Relaxed crystal structures

SrCo2O4 (P21/m), relaxed in r2SCAN+U:
{"group": "P2_1/m", "cell": {"a": 5.664, "b": 3.842, "c": 7.246, "beta": 101.3}, "sites": [["Sr", "2e", 0.2308, 0.25, 0.4257], ["Co", "2e", 0.3475, 0.25, 0.8832], ["Co", "2e", 0.8459, 0.25, 0.8917], ["O", "2e", 0.0442, 0.25, 0.7054], ["O", "2e", 0.1443, 0.25, 0.0677], ["O", "2e", 0.5578, 0.25, 0.7057], ["O", "2e", 0.64, 0.25, 0.0697]]}

LiSr8Co14RuO32 (Pm), relaxed in r2SCAN+U:
{"group": "Pm", "cell": {"a": 11.344, "b": 7.727, "c": 7.281, "beta": 101.25}, "sites": [["Ru", "1a", 0.1851, 0, 0.8761], ["Li", "1a", 0.4401, 0, 0.9004], ["Sr", "1a", 0.1071, 0, 0.4089], ["Sr", "1a", 0.6193, 0, 0.42], ["Co", "1a", 0.6718, 0, 0.8804], ["Co", "1a", 0.9208, 0, 0.8909], ["O", "1a", 0.022, 0, 0.7039], ["O", "1a", 0.5269, 0, 0.6917], ["O", "1a", 0.0701, 0, 0.0659], ["O", "1a", 0.582, 0, 0.074], ["O", "1a", 0.2642, 0, 0.6837], ["O", "1a", 0.7808, 0, 0.7039], ["O", "1a", 0.3094, 0, 0.0867], ["O", "1a", 0.8204, 0, 0.0675], ["Sr", "1b", 0.1199, 0.5, 0.4301], ["Sr", "1b", 0.6144, 0.5, 0.4236], ["Co", "1b", 0.1752, 0.5, 0.886], ["Co", "1b", 0.6733, 0.5, 0.8843], ["Co", "1b", 0.4241, 0.5, 0.8999], ["Co", "1b", 0.9228, 0.5, 0.8917], ["O", "1b", 0.0241, 0.5, 0.7081], ["O", "1b", 0.5225, 0.5, 0.7092], ["O", "1b", 0.0715, 0.5, 0.0689], ["O", "1b", 0.5735, 0.5, 0.0701], ["O", "1b", 0.2794, 0.5, 0.7125], ["O", "1b", 0.7792, 0.5, 0.7057], ["O", "1b", 0.321, 0.5, 0.0758], ["O", "1b", 0.8199, 0.5, 0.0678], ["Sr", "2c", 0.3929, 0.2465, 0.5866], ["Sr", "2c", 0.8823, 0.2531, 0.5736], ["Co", "2c", 0.3292, 0.2533, 0.1233], ["Co", "2c", 0.8252, 0.2509, 0.115], ["Co", "2c", 0.0761, 0.2532, 0.1103], ["Co", "2c", 0.5767, 0.2481, 0.1075], ["O", "2c", 0.4786, 0.25, 0.2962], ["O", "2c", 0.9767, 0.2526, 0.2929], ["O", "2c", 0.4268, 0.2555, 0.9367], ["O", "2c", 0.9282, 0.2502, 0.9316], ["O", "2c", 0.2203, 0.252, 0.2985], ["O", "2c", 0.7225, 0.2534, 0.2934], ["O", "2c", 0.183, 0.2541, 0.9372], ["O", "2c", 0.6797, 0.2505, 0.9298]]}

LiSr8Co14RuO32 (Pm), relaxed in HSEsol:
{"group": "Pm", "cell": {"a": 11.224, "b": 7.612, "c": 7.189, "beta": 101.3}, "sites": [["Ru", "1a", 0.1791, 0, 0.8811], ["Li", "1a", 0.4374, 0, 0.9011], ["Sr", "1a", 0.1112, 0, 0.4129], ["Sr", "1a", 0.6189, 0, 0.4188], ["Co", "1a", 0.6725, 0, 0.8802], ["Co", "1a", 0.9204, 0, 0.8924], ["O", "1a", 0.0237, 0, 0.7066], ["O", "1a", 0.5289, 0, 0.6916], ["O", "1a", 0.0681, 0, 0.0723], ["O", "1a", 0.5832, 0, 0.0726], ["O", "1a", 0.267, 0, 0.6935], ["O", "1a", 0.7821, 0, 0.7038], ["O", "1a", 0.3147, 0, 0.0848], ["O", "1a", 0.8206, 0, 0.0675], ["Sr", "1b", 0.1212, 0.5, 0.4311], ["Sr", "1b", 0.6131, 0.5, 0.4234], ["Co", "1b", 0.1749, 0.5, 0.886], ["Co", "1b", 0.6734, 0.5, 0.8849], ["Co", "1b", 0.4241, 0.5, 0.8998], ["Co", "1b", 0.9226, 0.5, 0.8916], ["O", "1b", 0.0238, 0.5, 0.7086], ["O", "1b", 0.5227, 0.5, 0.7104], ["O", "1b", 0.0715, 0.5, 0.0684], ["O", "1b", 0.5736, 0.5, 0.0696], ["O", "1b", 0.2791, 0.5, 0.7134], ["O", "1b", 0.7793, 0.5, 0.7066], ["O", "1b", 0.3196, 0.5, 0.0741], ["O", "1b", 0.8202, 0.5, 0.0676], ["Sr", "2c", 0.3937, 0.2445, 0.5882], ["Sr", "2c", 0.881, 0.2539, 0.5718], ["Co", "2c", 0.3295, 0.2524, 0.1212], ["Co", "2c", 0.825, 0.2511, 0.1148], ["Co", "2c", 0.0757, 0.2535, 0.1115], ["Co", "2c", 0.5766, 0.248, 0.1066], ["O", "2c", 0.4777, 0.2507, 0.2935], ["O", "2c", 0.9773, 0.2532, 0.2928], ["O", "2c", 0.427, 0.2564, 0.9368], ["O", "2c", 0.9281, 0.2501, 0.9323], ["O", "2c", 0.2204, 0.2516, 0.2962], ["O", "2c", 0.7224, 0.2537, 0.2922], ["O", "2c", 0.1798, 0.2523, 0.9314], ["O", "2c", 0.6802, 0.2508, 0.9303]]}

Sr8Co15MoO32 (Pm), relaxed in r2SCAN+U:
{"group": "Pm", "cell": {"a": 11.984, "b": 8.155, "c": 7.402, "beta": 93.9}, "sites": [["Mo", "1a", 0.1707, 0, 0.8582], ["Co", "1a", 0.4433, 0, 0.8711], ["Sr", "1a", 0.088, 0, 0.416], ["Sr", "1a", 0.6194, 0, 0.4194], ["Co", "1a", 0.7075, 0, 0.9432], ["Co", "1a", 0.9261, 0, 0.9471], ["O", "1a", 0.029, 0, 0.7303], ["O", "1a", 0.4775, 0, 0.6418], ["O", "1a", 0.0811, 0, 0.0888], ["O", "1a", 0.5668, 0, 0.0575], ["O", "1a", 0.244, 0, 0.6528], ["O", "1a", 0.7797, 0, 0.7377], ["O", "1a", 0.3121, 0, 0.0205], ["O", "1a", 0.8195, 0, 0.1455], ["Sr", "1b", 0.0887, 0.5, 0.4269], ["Sr", "1b", 0.6157, 0.5, 0.4257], ["Co", "1b", 0.1764, 0.5, 0.8663], ["Co", "1b", 0.7047, 0.5, 0.9339], ["Co", "1b", 0.4377, 0.5, 0.8748], ["Co", "1b", 0.9413, 0.5, 0.9458], ["O", "1b", 0.0012, 0.5, 0.7266], ["O", "1b", 0.4754, 0.5, 0.6456], ["O", "1b", 0.0847, 0.5, 0.0831], ["O", "1b", 0.5672, 0.5, 0.0556], ["O", "1b", 0.2403, 0.5, 0.6587], ["O", "1b", 0.7584, 0.5, 0.7176], ["O", "1b", 0.3155, 0.5, 0.0291], ["O", "1b", 0.8295, 0.5, 0.1211], ["Sr", "2c", 0.36, 0.2547, 0.5554], ["Sr", "2c", 0.8715, 0.2548, 0.6339], ["Co", "2c", 0.3231, 0.2537, 0.1077], ["Co", "2c", 0.8257, 0.2503, 0.1921], ["Co", "2c", 0.0803, 0.2495, 0.1282], ["Co", "2c", 0.5555, 0.2512, 0.0906], ["O", "2c", 0.4779, 0.2505, 0.292], ["O", "2c", 0.9748, 0.2509, 0.3455], ["O", "2c", 0.4343, 0.2485, 0.9019], ["O", "2c", 0.9361, 0.2491, 0.9822], ["O", "2c", 0.2051, 0.2494, 0.2941], ["O", "2c", 0.7319, 0.254, 0.3739], ["O", "2c", 0.173, 0.2301, 0.9047], ["O", "2c", 0.6964, 0.2504, 0.988]]}

Sr7Co16RhO32 (Pm), relaxed in r2SCAN+U:
{"group": "Pm", "cell": {"a": 11.319, "b": 7.677, "c": 7.202, "beta": 101.15}, "sites": [["Rh", "1a", 0.0431, 0, 0.3835], ["Sr", "1a", 0.6143, 0, 0.4271], ["Co", "1a", 0.1761, 0, 0.8804], ["Co", "1a", 0.4235, 0, 0.8943], ["Co", "1a", 0.6733, 0, 0.8819], ["Co", "1a", 0.9226, 0, 0.8923], ["O", "1a", 0.0289, 0, 0.6889], ["O", "1a", 0.5219, 0, 0.7059], ["O", "1a", 0.0651, 0, 0.0902], ["O", "1a", 0.5741, 0, 0.0695], ["O", "1a", 0.2802, 0, 0.7141], ["O", "1a", 0.7802, 0, 0.7046], ["O", "1a", 0.3193, 0, 0.0726], ["O", "1a", 0.8198, 0, 0.0673], ["Sr", "1b", 0.1192, 0.5, 0.4309], ["Sr", "1b", 0.6123, 0.5, 0.428], ["Co", "1b", 0.1741, 0.5, 0.8822], ["Co", "1b", 0.6734, 0.5, 0.8831], ["Co", "1b", 0.4235, 0.5, 0.8902], ["Co", "1b", 0.9227, 0.5, 0.8914], ["O", "1b", 0.0216, 0.5, 0.7049], ["O", "1b", 0.522, 0.5, 0.7053], ["O", "1b", 0.0715, 0.5, 0.067], ["O", "1b", 0.572, 0.5, 0.0682], ["O", "1b", 0.2795, 0.5, 0.7052], ["O", "1b", 0.7789, 0.5, 0.7058], ["O", "1b", 0.3201, 0.5, 0.0683], ["O", "1b", 0.8209, 0.5, 0.0728], ["Sr", "2c", 0.3743, 0.242, 0.5702], ["Sr", "2c", 0.8849, 0.2494, 0.5761], ["Co", "2c", 0.3262, 0.2511, 0.1166], ["Co", "2c", 0.8256, 0.2491, 0.1168], ["Co", "2c", 0.0791, 0.2525, 0.1089], ["Co", "2c", 0.577, 0.2501, 0.109], ["O", "2c", 0.4772, 0.2496, 0.2953], ["O", "2c", 0.9802, 0.2459, 0.2975], ["O", "2c", 0.4288, 0.2498, 0.9318], ["O", "2c", 0.9281, 0.2493, 0.9324], ["O", "2c", 0.2204, 0.2595, 0.2898], ["O", "2c", 0.7214, 0.25, 0.2953], ["O", "2c", 0.18, 0.2495, 0.9289], ["O", "2c", 0.681, 0.2503, 0.9304]]}

Sr7Co16PdO32 (Pm), relaxed in r2SCAN+U:
{"group": "Pm", "cell": {"a": 11.321, "b": 7.69, "c": 7.222, "beta": 101.54}, "sites": [["Pd", "1a", 0.0199, 0, 0.3679], ["Sr", "1a", 0.614, 0, 0.4267], ["Co", "1a", 0.175, 0, 0.877], ["Co", "1a", 0.4231, 0, 0.8935], ["Co", "1a", 0.673, 0, 0.8828], ["Co", "1a", 0.9211, 0, 0.8917], ["O", "1a", 0.0231, 0, 0.6896], ["O", "1a", 0.5215, 0, 0.706], ["O", "1a", 0.0613, 0, 0.0898], ["O", "1a", 0.5742, 0, 0.0695], ["O", "1a", 0.2791, 0, 0.7132], ["O", "1a", 0.7785, 0, 0.705], ["O", "1a", 0.3184, 0, 0.0701], ["O", "1a", 0.8204, 0, 0.069], ["Sr", "1b", 0.1208, 0.5, 0.4319], ["Sr", "1b", 0.6111, 0.5, 0.4275], ["Co", "1b", 0.1741, 0.5, 0.882], ["Co", "1b", 0.6733, 0.5, 0.8838], ["Co", "1b", 0.4238, 0.5, 0.8896], ["Co", "1b", 0.9229, 0.5, 0.893], ["O", "1b", 0.0211, 0.5, 0.7063], ["O", "1b", 0.5218, 0.5, 0.7049], ["O", "1b", 0.0729, 0.5, 0.0667], ["O", "1b", 0.5726, 0.5, 0.0683], ["O", "1b", 0.2796, 0.5, 0.7058], ["O", "1b", 0.778, 0.5, 0.7072], ["O", "1b", 0.3211, 0.5, 0.0669], ["O", "1b", 0.8212, 0.5, 0.0732], ["Sr", "2c", 0.3742, 0.2417, 0.5695], ["Sr", "2c", 0.8843, 0.2529, 0.5787], ["Co", "2c", 0.3267, 0.2516, 0.1147], ["Co", "2c", 0.8265, 0.2506, 0.1185], ["Co", "2c", 0.0805, 0.2532, 0.1099], ["Co", "2c", 0.5775, 0.2501, 0.1089], ["O", "2c", 0.4779, 0.2495, 0.2943], ["O", "2c", 0.9828, 0.2568, 0.3014], ["O", "2c", 0.4291, 0.2496, 0.9306], ["O", "2c", 0.9277, 0.2497, 0.9341], ["O", "2c", 0.2231, 0.2611, 0.2873], ["O", "2c", 0.7223, 0.2505, 0.2959], ["O", "2c", 0.1792, 0.249, 0.9277], ["O", "2c", 0.6813, 0.2503, 0.9315]]}
